Relaxed point defects in HfZr5N4 (C2/m)

Each is one defect in a periodic cell, named by the atoms that it adds and removes. Nearby atoms may have rearranged, and its site needn't be the most stable one. Unless it was free, the lattice is the bulk crystal's, which may come from another functional.

One interstitial F atom (FHf8N32Zr40), relaxed in r2SCAN with the lattice free:
81
Lattice="13.9841 0 -0.0301 -12.4628 -6.5274 -6.3204 -12.4628 6.5274 -6.3204" pbc="T T T"
N -22.772 0.015 -12.131
Zr -20.498 -0.056 -11.702
N -18.302 0.007 -11.11
Zr -9.088 -1.63 -10.625
Zr -16.051 0.005 -10.622
Zr -9.181 1.63 -10.636
F -6.704 1.63 -10.036
Zr -18.644 -1.64 -9.475
Zr -11.743 -0.007 -9.499
Zr -18.407 1.63 -9.417
Zr -7.344 -3.271 -8.385
Zr -14.336 -1.637 -8.367
Zr -7.354 -0.046 -8.365
Zr -14.366 1.63 -8.369
Zr -7.354 3.306 -8.365
N -12.116 -4.897 -7.876
N -5.141 -3.266 -7.892
N -12.127 -1.635 -7.876
N -5.145 0.013 -7.906
N -12.139 1.63 -7.881
N -5.145 3.247 -7.906
N -12.127 4.895 -7.876
Zr -9.9 -4.897 -7.319
Zr -2.914 -3.266 -7.338
Zr -9.916 -1.632 -7.31
Zr -2.907 -0.002 -7.313
Zr -9.907 1.63 -7.336
Zr -2.907 3.262 -7.313
Zr -9.916 4.892 -7.31
N -0.656 -3.267 -6.874
N -0.66 -0.001 -6.872
N -7.626 1.63 -6.862
N -0.66 3.261 -6.872
N -7.637 -4.897 -6.811
N -7.631 -1.63 -6.848
N -7.631 4.89 -6.848
Hf -5.462 -4.897 -6.338
Hf -12.474 -3.257 -6.338
Hf -5.448 -1.635 -6.334
Hf -12.474 0.003 -6.327
Hf -5.463 1.63 -6.333
Hf -12.474 3.257 -6.327
Hf -5.448 4.895 -6.334
N -3.286 -4.897 -5.838
N -10.309 -3.282 -5.81
N -3.296 -1.635 -5.823
N -10.312 -0.002 -5.82
N -3.296 1.63 -5.812
N -10.312 3.262 -5.82
N -3.296 4.895 -5.823
Zr -1.036 -4.897 -5.385
Zr -8.035 -3.211 -5.382
Zr -1.046 -1.636 -5.37
Zr -8.043 0.005 -5.356
Zr -1.039 1.63 -5.362
Zr -8.043 3.255 -5.356
Zr -1.046 4.896 -5.37
N 1.157 -4.897 -4.815
N -5.839 -3.274 -4.789
N 1.168 -1.632 -4.809
N -5.828 -0.002 -4.796
N 1.178 1.63 -4.81
N -5.828 3.263 -4.796
N 1.168 4.893 -4.809
Zr -3.588 -3.272 -4.302
Zr 3.374 -1.638 -4.305
Zr -3.611 0 -4.294
Zr 3.385 1.63 -4.322
Zr -3.611 3.26 -4.294
Zr 0.72 -3.26 -3.179
Zr -6.182 -1.627 -3.155
Zr 0.754 -0.002 -3.185
Zr -6.22 1.63 -3.163
Zr 0.754 3.262 -3.185
Zr 5.119 0.004 -2.065
Zr -1.864 1.63 -2.059
Zr -1.873 -1.63 -2.046
N 7.322 -0.001 -1.572
Zr 9.549 -0.002 -1.018
N 11.806 0 -0.554
Hf -0.011 -0.011 -0.018
